Relaxed structures from a DFT study of the reaction EtSH → SEt* + H* (dissociative adsorption) on bare W(110)

They can include metastable forms and reference structures, such as a clean host or a free molecule. Learned potentials proposed many of the starting structures, and made any amorphous part.

A slab (C2H6SW64), relaxed in r2SCAN+rVV10 with the first 32 atoms held:
73
Lattice="10.9511 0 0 -3.6504 10.3248 0 0 0 25" pbc="T T F"
W 0.913 1.291 6
W 3.65 1.291 6
W 6.388 1.291 6
W 9.126 1.291 6
W 0 3.872 6
W 2.738 3.872 6
W 5.475 3.872 6
W 8.213 3.872 6
W -0.913 6.453 6
W 1.825 6.453 6
W 4.563 6.453 6
W 7.301 6.453 6
W -1.825 9.034 6
W 0.913 9.034 6
W 3.65 9.034 6
W 6.388 9.034 6
W 0 0 8.235
W 2.738 0 8.235
W 5.476 0 8.235
W 8.213 0 8.235
W -0.913 2.581 8.235
W 1.825 2.581 8.235
W 4.563 2.581 8.235
W 7.301 2.581 8.235
W -1.825 5.162 8.235
W 0.913 5.162 8.235
W 3.65 5.162 8.235
W 6.388 5.162 8.235
W -2.738 7.744 8.235
W 0 7.744 8.235
W 2.738 7.744 8.235
W 5.475 7.744 8.235
W 0.912 1.291 10.478
W 3.648 1.288 10.482
W 6.391 1.29 10.48
W 9.129 1.29 10.471
W -0.005 3.877 10.482
W 2.735 3.872 10.475
W 5.463 3.868 10.47
W 8.208 3.877 10.487
W 4.568 6.447 10.482
W 7.306 6.446 10.487
W -0.899 6.457 10.468
W 1.829 6.453 10.474
W -1.827 9.036 10.478
W 0.915 9.037 10.482
W 3.651 9.034 10.478
W 6.384 9.035 10.47
W 5.474 0 12.649
W 10.946 0.004 12.643
W 1.823 2.579 12.642
W 4.556 2.581 12.636
W 7.297 2.551 12.615
W 10.037 2.561 12.645
W 0.914 5.157 12.643
W 3.651 5.168 12.645
W 0.009 7.743 12.634
W 2.74 7.745 12.644
W -2.736 7.771 12.613
W 5.476 7.761 12.643
W -0.911 10.324 12.648
W 4.567 10.32 12.646
W -1.787 5.141 12.703
W 6.353 5.185 12.706
S 7.768 5.18 14.682
H 7.686 7.41 15.436
H 7.824 4.122 15.542
C 7.835 6.475 15.986
H -0.967 6.593 16.046
H 6.963 6.309 16.622
C -1.802 6.434 16.731
H -1.657 5.478 17.238
H -1.783 7.223 17.486

A slab (C2H6SW64), relaxed in r2SCAN+rVV10 with the first 32 atoms held:
73
Lattice="10.9511 0 0 -3.6504 10.3248 0 0 0 25" pbc="T T F"
W 0.913 1.291 6
W 3.65 1.291 6
W 6.388 1.291 6
W 9.126 1.291 6
W 0 3.872 6
W 2.738 3.872 6
W 5.475 3.872 6
W 8.213 3.872 6
W -0.913 6.453 6
W 1.825 6.453 6
W 4.563 6.453 6
W 7.301 6.453 6
W -1.825 9.034 6
W 0.913 9.034 6
W 3.65 9.034 6
W 6.388 9.034 6
W 0 0 8.235
W 2.738 0 8.235
W 5.476 0 8.235
W 8.213 0 8.235
W -0.913 2.581 8.235
W 1.825 2.581 8.235
W 4.563 2.581 8.235
W 7.301 2.581 8.235
W -1.825 5.162 8.235
W 0.913 5.162 8.235
W 3.65 5.162 8.235
W 6.388 5.162 8.235
W -2.738 7.744 8.235
W 0 7.744 8.235
W 2.738 7.744 8.235
W 5.475 7.744 8.235
W 0.91 1.291 10.475
W 3.639 1.288 10.471
W 6.383 1.296 10.486
W 9.121 1.297 10.482
W 0.004 3.871 10.473
W 2.743 3.866 10.483
W 5.484 3.866 10.492
W 8.225 3.877 10.469
W -0.909 6.455 10.481
W 1.826 6.452 10.478
W 4.561 6.452 10.469
W 7.299 6.454 10.478
W -1.828 9.032 10.483
W 0.916 9.034 10.48
W 3.653 9.033 10.468
W 6.387 9.035 10.477
W 2.73 0 12.636
W 10.949 0 12.642
W -0.91 2.576 12.643
W 1.825 2.584 12.647
W -1.813 5.16 12.63
W 0.912 5.164 12.644
W 3.643 5.175 12.638
W 6.39 5.182 12.633
W -2.736 7.745 12.642
W -0.001 7.743 12.648
W 2.744 7.736 12.646
W 5.47 7.751 12.631
W 1.82 10.288 12.61
W 4.563 10.301 12.643
W 4.525 2.602 12.712
W 7.335 2.556 12.703
S 5.941 2.412 14.68
H 6.795 5.206 15.181
H 5.981 1.25 15.39
H 5.036 5.267 15.492
C 5.996 4.943 15.896
C 6.012 3.475 16.208
H 6.939 3.164 16.692
H 5.157 3.162 16.809
H 6.202 5.524 16.797

A slab (C2H6SW64), relaxed in r2SCAN+rVV10 with the first 32 atoms held:
73
Lattice="10.9511 0 0 -3.6504 10.3248 0 0 0 25" pbc="T T F"
W 0.913 1.291 6
W 3.65 1.291 6
W 6.388 1.291 6
W 9.126 1.291 6
W 0 3.872 6
W 2.738 3.872 6
W 5.475 3.872 6
W 8.213 3.872 6
W -0.913 6.453 6
W 1.825 6.453 6
W 4.563 6.453 6
W 7.301 6.453 6
W -1.825 9.034 6
W 0.913 9.034 6
W 3.65 9.034 6
W 6.388 9.034 6
W 0 0 8.235
W 2.738 0 8.235
W 5.476 0 8.235
W 8.213 0 8.235
W -0.913 2.581 8.235
W 1.825 2.581 8.235
W 4.563 2.581 8.235
W 7.301 2.581 8.235
W -1.825 5.162 8.235
W 0.913 5.162 8.235
W 3.65 5.162 8.235
W 6.388 5.162 8.235
W -2.738 7.744 8.235
W 0 7.744 8.235
W 2.738 7.744 8.235
W 5.475 7.744 8.235
W 0.901 1.275 10.458
W 3.643 1.294 10.485
W 6.386 1.292 10.477
W 9.122 1.292 10.479
W 0.005 3.865 10.483
W 2.737 3.873 10.477
W 5.47 3.878 10.485
W 8.213 3.871 10.473
W -0.911 6.452 10.476
W 1.834 6.452 10.483
W 4.574 6.468 10.459
W 7.304 6.451 10.48
W -1.822 9.031 10.48
W 0.913 9.035 10.473
W 3.648 9.037 10.479
W 6.388 9.034 10.479
W 0.012 0.017 12.628
W 2.752 0.002 12.644
W 4.609 2.549 12.638
W -0.911 2.598 12.643
W 7.306 2.58 12.647
W 6.391 5.148 12.644
W 0.869 5.193 12.639
W 9.122 5.166 12.647
W -0.005 7.746 12.646
W 2.723 7.739 12.643
W 5.464 7.727 12.629
W 8.21 7.746 12.64
W 1.828 10.322 12.647
W 4.566 10.324 12.638
W 1.831 2.59 12.697
W 3.643 5.155 12.699
S 2.798 3.824 14.568
H 3.662 3.191 15.444
H 1.059 5.16 15.461
H 0.417 2.803 16.023
C 1.761 4.482 15.96
H 2.439 5.072 16.581
C 1.069 3.363 16.698
H 1.789 2.668 17.136
H 0.459 3.771 17.506

A slab (C2H6SW64), relaxed in r2SCAN+rVV10 with the first 32 atoms held:
73
Lattice="10.9511 0 0 -3.6504 10.3248 0 0 0 25" pbc="T T F"
W 0.913 1.291 6
W 3.65 1.291 6
W 6.388 1.291 6
W 9.126 1.291 6
W 0 3.872 6
W 2.738 3.872 6
W 5.476 3.872 6
W 8.213 3.872 6
W -0.913 6.453 6
W 1.825 6.453 6
W 4.563 6.453 6
W 7.301 6.453 6
W -1.825 9.034 6
W 0.913 9.034 6
W 3.65 9.034 6
W 6.388 9.034 6
W 0 0 8.235
W 2.738 0 8.235
W 5.476 0 8.235
W 8.213 0 8.235
W -0.913 2.581 8.235
W 1.825 2.581 8.235
W 4.563 2.581 8.235
W 7.301 2.581 8.235
W -1.825 5.162 8.235
W 0.913 5.162 8.235
W 3.65 5.162 8.235
W 6.388 5.162 8.235
W -2.738 7.744 8.235
W 0 7.744 8.235
W 2.738 7.744 8.235
W 5.476 7.744 8.235
W 0.914 1.294 10.482
W 3.649 1.287 10.482
W 6.389 1.288 10.474
W 9.124 1.293 10.474
W 0 3.872 10.478
W 2.736 3.874 10.48
W 5.476 3.858 10.468
W 8.207 3.874 10.481
W -0.911 6.45 10.47
W 4.57 6.45 10.487
W 1.824 6.456 10.471
W 7.293 6.457 10.486
W -1.823 9.033 10.478
W 0.914 9.034 10.478
W 3.658 9.031 10.482
W 6.387 9.048 10.47
W -0.004 0.009 12.634
W 2.737 0.001 12.647
W 8.208 0.001 12.643
W -0.911 2.585 12.643
W 1.827 2.579 12.648
W 4.566 2.575 12.635
W 7.305 2.585 12.643
W 3.623 5.149 12.615
W -1.808 5.168 12.643
W 0.907 5.165 12.646
W 0.005 7.74 12.643
W 2.72 7.735 12.646
W -2.714 7.756 12.614
W 1.825 10.322 12.642
W 6.422 5.137 12.703
W 5.443 7.772 12.705
S 5.96 6.464 14.68
H 7.999 7.388 15.424
H 4.967 6.12 15.552
H 8.196 4.941 15.911
C 7.212 6.854 15.969
C 7.729 5.604 16.642
H 6.723 7.553 16.651
H 6.926 5.056 17.139
H 8.474 5.872 17.393

A slab (C2H6SW64), relaxed in r2SCAN+rVV10 with the first 32 atoms held:
73
Lattice="10.9511 0 0 -3.6504 10.3248 0 0 0 25" pbc="T T F"
W 0.913 1.291 6
W 3.65 1.291 6
W 6.388 1.291 6
W 9.126 1.291 6
W 0 3.872 6
W 2.738 3.872 6
W 5.475 3.872 6
W 8.213 3.872 6
W -0.913 6.453 6
W 1.825 6.453 6
W 4.563 6.453 6
W 7.301 6.453 6
W -1.825 9.034 6
W 0.913 9.034 6
W 3.65 9.034 6
W 6.388 9.034 6
W 0 0 8.235
W 2.738 0 8.235
W 5.476 0 8.235
W 8.213 0 8.235
W -0.913 2.581 8.235
W 1.825 2.581 8.235
W 4.563 2.581 8.235
W 7.301 2.581 8.235
W -1.825 5.162 8.235
W 0.913 5.162 8.235
W 3.65 5.162 8.235
W 6.388 5.162 8.235
W -2.738 7.744 8.235
W 0 7.744 8.235
W 2.738 7.744 8.235
W 5.475 7.744 8.235
W 0.902 1.267 10.449
W 4.581 6.472 10.449
W 3.64 1.294 10.485
W 6.38 1.298 10.484
W 9.12 1.291 10.477
W 0.007 3.864 10.488
W 2.733 3.874 10.483
W 5.47 3.879 10.492
W 8.216 3.871 10.471
W -0.902 6.445 10.485
W 1.831 6.45 10.487
W 7.306 6.453 10.477
W -1.822 9.027 10.479
W 0.911 9.034 10.471
W 3.648 9.041 10.476
W 6.389 9.034 10.479
W 2.746 0.002 12.64
W 5.472 0.002 12.643
W 8.216 -0.001 12.64
W 10.026 2.579 12.631
W -1.814 5.146 12.646
W 0.007 7.743 12.649
W 5.469 7.738 12.628
W 8.209 7.733 12.639
W 2.729 7.759 12.633
W -3.645 10.323 12.626
W 1.822 2.538 12.659
W 4.586 2.552 12.7
W 7.311 2.582 12.656
W 0.868 5.194 12.722
W 3.675 5.215 12.655
W 6.385 5.175 12.66
H 6.043 3.467 13.764
S 2.357 4.142 14.36
H 3.608 2.218 16.209
H 4.606 3.682 16.228
C 2.482 4.06 16.201
H 1.533 3.629 16.524
H 2.545 5.101 16.521
C 3.683 3.235 16.601
H 3.746 3.179 17.689

A slab (C2H6SW64), relaxed in r2SCAN+rVV10 with the first 32 atoms held:
73
Lattice="10.9511 0 0 -3.6504 10.3248 0 0 0 25" pbc="T T F"
W 0.913 1.291 6
W 3.65 1.291 6
W 6.388 1.291 6
W 9.126 1.291 6
W 0 3.872 6
W 2.738 3.872 6
W 5.475 3.872 6
W 8.213 3.872 6
W -0.913 6.453 6
W 1.825 6.453 6
W 4.563 6.453 6
W 7.301 6.453 6
W -1.825 9.034 6
W 0.913 9.034 6
W 3.65 9.034 6
W 6.388 9.034 6
W 0 0 8.235
W 2.738 0 8.235
W 5.476 0 8.235
W 8.213 0 8.235
W -0.913 2.581 8.235
W 1.825 2.581 8.235
W 4.563 2.581 8.235
W 7.301 2.581 8.235
W -1.825 5.162 8.235
W 0.913 5.162 8.235
W 3.65 5.162 8.235
W 6.388 5.162 8.235
W -2.738 7.744 8.235
W 0 7.744 8.235
W 2.738 7.744 8.235
W 5.475 7.744 8.235
W 0.904 1.268 10.453
W 3.639 1.294 10.484
W 6.381 1.298 10.484
W 9.121 1.29 10.479
W 0.006 3.863 10.486
W 2.734 3.875 10.485
W 5.47 3.879 10.492
W 8.216 3.871 10.472
W -0.904 6.447 10.483
W 1.833 6.451 10.485
W 4.579 6.469 10.454
W 7.304 6.453 10.478
W -1.823 9.028 10.479
W 0.911 9.034 10.471
W 3.649 9.041 10.478
W 6.388 9.033 10.48
W 2.744 0.006 12.639
W 5.475 0 12.642
W 8.217 0 12.641
W 10.026 2.58 12.633
W -1.815 5.146 12.643
W 0.005 7.741 12.646
W 5.469 7.737 12.632
W 8.209 7.733 12.639
W 2.727 7.76 12.633
W -3.644 10.323 12.63
W 1.825 2.545 12.67
W 4.59 2.55 12.691
W 7.314 2.581 12.657
W 0.87 5.19 12.703
W 3.669 5.208 12.668
W 6.381 5.175 12.659
H 6.041 3.469 13.763
S 2.317 4.16 14.385
H -0.152 4.238 16.052
H 0.578 2.635 16.208
C 2 4.259 16.209
H 2.083 5.321 16.44
C 0.647 3.674 16.536
H 2.826 3.715 16.668
H 0.49 3.705 17.617

A slab (C2H6SW64), relaxed in r2SCAN+rVV10 with the first 32 atoms held:
73
Lattice="10.9511 0 0 -3.6504 10.3248 0 0 0 25" pbc="T T F"
W 0.913 1.291 6
W 3.65 1.291 6
W 6.388 1.291 6
W 9.126 1.291 6
W 0 3.872 6
W 2.738 3.872 6
W 5.475 3.872 6
W 8.213 3.872 6
W -0.913 6.453 6
W 1.825 6.453 6
W 4.563 6.453 6
W 7.301 6.453 6
W -1.825 9.034 6
W 0.913 9.034 6
W 3.65 9.034 6
W 6.388 9.034 6
W 0 0 8.235
W 2.738 0 8.235
W 5.476 0 8.235
W 8.213 0 8.235
W -0.913 2.581 8.235
W 1.825 2.581 8.235
W 4.563 2.581 8.235
W 7.301 2.581 8.235
W -1.825 5.162 8.235
W 0.913 5.162 8.235
W 3.65 5.162 8.235
W 6.388 5.162 8.235
W -2.738 7.744 8.235
W 0 7.744 8.235
W 2.738 7.744 8.235
W 5.475 7.744 8.235
W 0.912 1.294 10.472
W 3.656 1.282 10.493
W 6.386 1.293 10.485
W 9.12 1.298 10.486
W 0.005 3.871 10.476
W 2.745 3.865 10.483
W 5.489 3.87 10.483
W 8.232 3.888 10.452
W 1.827 6.447 10.476
W -0.911 6.453 10.48
W 4.563 6.451 10.472
W 7.299 6.46 10.482
W -1.828 9.033 10.48
W 0.905 9.012 10.456
W 3.645 9.037 10.486
W 6.38 9.04 10.482
W 10.943 0.012 12.64
W -0.904 2.578 12.642
W 0.919 5.157 12.641
W 3.655 5.161 12.643
W 6.381 5.164 12.629
W 9.126 5.158 12.63
W -2.728 7.743 12.64
W 0.007 7.744 12.632
W 2.746 7.734 12.645
W 5.469 7.742 12.647
W -0.917 10.305 12.647
W 1.82 2.584 12.658
W 4.549 2.61 12.722
W 7.332 2.597 12.669
W 1.839 10.261 12.666
W 4.608 10.296 12.673
H 3.071 1.696 13.772
S 6.003 1.563 14.394
H 5.036 3.823 16.083
C 5.824 1.82 16.221
H 6.798 3.746 16.209
H 4.876 1.343 16.471
C 5.866 3.292 16.552
H 6.646 1.256 16.663
H 5.797 3.423 17.634

A slab (C2H6SW64), relaxed in r2SCAN+rVV10 with the first 32 atoms held:
73
Lattice="10.9511 0 0 -3.6504 10.3248 0 0 0 25" pbc="T T F"
W 0.913 1.291 6
W 3.65 1.291 6
W 6.388 1.291 6
W 9.126 1.291 6
W 0 3.872 6
W 2.738 3.872 6
W 5.476 3.872 6
W 8.213 3.872 6
W -0.913 6.453 6
W 1.825 6.453 6
W 4.563 6.453 6
W 7.301 6.453 6
W -1.825 9.034 6
W 0.913 9.034 6
W 3.65 9.034 6
W 6.388 9.034 6
W 0 0 8.235
W 2.738 0 8.235
W 5.476 0 8.235
W 8.213 0 8.235
W -0.913 2.581 8.235
W 1.825 2.581 8.235
W 4.563 2.581 8.235
W 7.301 2.581 8.235
W -1.825 5.162 8.235
W 0.913 5.162 8.235
W 3.65 5.162 8.235
W 6.388 5.162 8.235
W -2.738 7.744 8.235
W 0 7.744 8.235
W 2.738 7.744 8.235
W 5.476 7.744 8.235
W 0.895 1.276 10.457
W 3.64 1.293 10.492
W 6.38 1.295 10.483
W 9.119 1.29 10.476
W 0.005 3.867 10.485
W 2.74 3.87 10.484
W 5.469 3.883 10.482
W 8.212 3.871 10.471
W -0.904 6.447 10.481
W 1.834 6.45 10.485
W 4.572 6.476 10.452
W 7.308 6.453 10.481
W -1.826 9.031 10.479
W 0.916 9.035 10.471
W 3.648 9.039 10.476
W 6.387 9.036 10.48
W -0.002 0.007 12.632
W 8.206 0.005 12.64
W 7.298 2.585 12.642
W 10.027 2.586 12.644
W -1.824 5.156 12.646
W 6.392 5.155 12.629
W 0.014 7.74 12.64
W 5.472 7.741 12.63
W -2.742 7.753 12.639
W 2.732 7.751 12.641
W -0.93 10.314 12.648
W 1.761 2.574 12.667
W 4.594 2.579 12.72
W 0.87 5.195 12.671
W 3.655 5.197 12.67
W 1.829 10.321 12.658
H 4.225 0.88 13.771
S 3.125 3.599 14.396
H 5.604 3.505 16.047
C 3.454 3.484 16.218
H 4.878 5.106 16.235
H 3.366 2.42 16.443
C 4.809 4.062 16.546
H 2.63 4.026 16.685
H 4.973 4.012 17.625
